Relaxed surfaces of YSc2S4 (Cmmm)

Miller indices refer to the conventional cell with roughly a = 7.3 Å, b = 10.4 Å, c = 3.7 Å. A slab's termination, or an adsorbate's site, needn't be the most stable one. Unless it was free, the lattice is the bulk crystal's, which may come from another functional.

A (201) slab (16 S, 8 Sc and 4 Y atoms), relaxed in r2SCAN:
28
Lattice="7.4357 0 0 0.1444 7.4343 0 0 0 23.3221" pbc="T T F"
S 3.786 3.714 7.247
S 0.03 0.029 7.538
Y 1.934 1.897 7.703
S 7.489 3.791 7.719
S 3.936 7.414 7.719
Sc 5.578 1.976 7.866
Sc 2.084 5.538 7.866
S 1.905 1.868 10.319
S 5.528 1.937 10.35
Sc 7.494 3.721 10.34
S 2.044 5.489 10.35
S 5.646 5.538 10.333
Sc 3.866 7.42 10.34
Y 7.556 7.41 10.298
S 3.6 0.046 12.972
Sc 5.586 1.815 12.982
S 0.116 3.598 12.972
S 3.739 3.667 13.003
Sc 1.923 5.55 12.982
Y 5.669 5.559 13.024
S 7.578 7.432 12.989
Sc 7.502 3.56 15.456
Sc 3.705 7.432 15.456
S 5.591 1.745 15.604
Y 3.71 3.639 15.619
S 1.853 5.556 15.604
S 5.614 5.506 15.784
S 1.858 1.822 16.075

A (010) slab (24 S, 12 Sc and 6 Y atoms), relaxed in r2SCAN:
42
Lattice="3.7942 0 0 0 14.8518 0 0 0 30.9197" pbc="T T F"
Y 0 0.029 7.611
S 1.897 1.897 7.704
S 1.897 13.012 7.664
S 0 7.42 9.981
S 0 11.009 10.1
Sc 1.897 1.906 10.198
S 0 3.845 10.163
Sc 1.897 12.951 10.155
S 0 0.004 10.262
Sc 1.897 9.171 10.422
Sc 1.897 5.682 10.474
S 1.897 1.84 12.823
Y 0 11.129 12.837
S 1.897 13.012 12.769
Y 0 3.717 12.898
S 1.897 5.659 12.917
S 1.897 9.185 12.86
S 0 -0.001 15.331
S 0 7.426 15.403
Sc 1.897 12.992 15.379
Sc 1.897 1.856 15.46
Sc 1.897 5.573 15.541
Sc 1.897 9.282 15.46
S 0 11.138 15.517
S 0 3.714 15.588
S 1.897 12.906 18.003
Y 0 14.848 18.022
S 1.897 1.873 18.096
Y 0 7.436 18.083
S 1.897 9.38 18.06
S 1.897 5.553 18.151
Sc 1.897 12.883 20.445
Sc 1.897 9.394 20.498
Sc 1.897 1.807 20.722
S 0 3.709 20.657
Sc 1.897 5.614 20.764
S 0 7.555 20.819
S 0 14.72 20.757
S 0 11.145 20.939
S 1.897 1.816 23.216
Y 0 3.684 23.309
S 1.897 5.553 23.256

A (111) slab (32 S, 16 Sc and 8 Y atoms), relaxed in r2SCAN:
56
Lattice="7.4357 0 0 -3.5833 12.2775 0 0 0 28.1551" pbc="T T F"
S 1.625 6.067 7.415
S 0.023 10.235 8.098
Sc 1.731 8.466 8.158
S 5.745 4.007 8.522
S 3.769 9.924 8.476
Y 3.712 5.571 9.154
Y 1.917 11.73 9.259
Sc -0.031 5.671 9.357
Sc -1.742 11.549 9.432
S 0.046 1.104 9.911
S -1.85 7.292 9.94
S 3.628 1.116 10.102
S 1.859 7.367 10.345
Sc 5.557 2.778 10.774
Sc 3.798 8.963 10.94
S 3.709 4.464 11.543
S 0.123 4.413 11.592
S 1.938 10.629 11.641
S -1.657 10.52 11.686
Y 0.024 0.039 12.454
Sc 3.721 0.02 12.495
Y -1.784 6.139 12.459
Sc 1.943 6.141 12.549
S 1.933 1.715 13.287
S 5.554 1.758 13.25
S 0.119 7.846 13.292
S 3.773 7.888 13.319
Sc 0.076 3.353 14.065
Sc -1.723 9.49 14.09
S 2.016 4.955 14.836
S 5.67 4.996 14.863
S 0.234 11.085 14.905
S 3.855 11.128 14.869
Sc 3.845 6.701 15.606
Y 1.912 0.526 15.702
Sc 5.651 0.545 15.66
Y 0.136 6.704 15.696
S 3.85 2.214 16.514
S 0.009 2.323 16.469
S -1.77 8.43 16.563
S 2.08 8.379 16.612
Sc 1.99 3.88 17.215
Sc 0.231 10.065 17.381
S 3.93 5.475 17.81
S 2.16 11.726 18.053
S 0.202 5.551 18.215
S -1.694 11.738 18.244
Sc 0.095 1.293 18.723
Sc -1.616 7.172 18.798
Y 3.871 1.113 18.896
Y 2.077 7.271 19.001
S 0.043 8.835 19.633
S 2.019 2.919 19.679
Sc 4.057 4.377 19.997
S 5.766 2.608 20.057
S 4.164 6.775 20.74

A (021) slab (16 S, 8 Sc and 4 Y atoms), relaxed in r2SCAN:
28
Lattice="7.4259 0 0 -3.713 6.4424 0 0 0 27.6739" pbc="T T F"
S 3.715 4.054 7.802
S -0.002 2.39 7.884
Y 0 0.018 9.107
Sc 1.87 3.224 9.371
Sc 5.555 3.222 9.375
S 1.892 1.062 10.655
S 5.534 1.06 10.656
S 0 4.448 10.694
S 3.713 4.356 10.97
Y 0 2.229 12.305
Sc -1.852 5.464 12.366
Sc 1.852 5.459 12.368
S 3.713 0.211 13.769
S -1.884 3.353 13.836
S 1.884 3.351 13.838
S 0 0.051 13.905
Sc 1.852 1.24 15.308
Sc 5.574 1.244 15.306
Y 0 4.475 15.369
S 3.713 2.348 16.704
S 0 2.256 16.979
S -1.892 5.642 17.019
S 1.892 5.644 17.018
Sc -1.87 3.48 18.302
Sc 1.871 3.481 18.299
Y 3.713 0.243 18.566
S 0.002 4.313 19.789
S 3.711 2.649 19.872
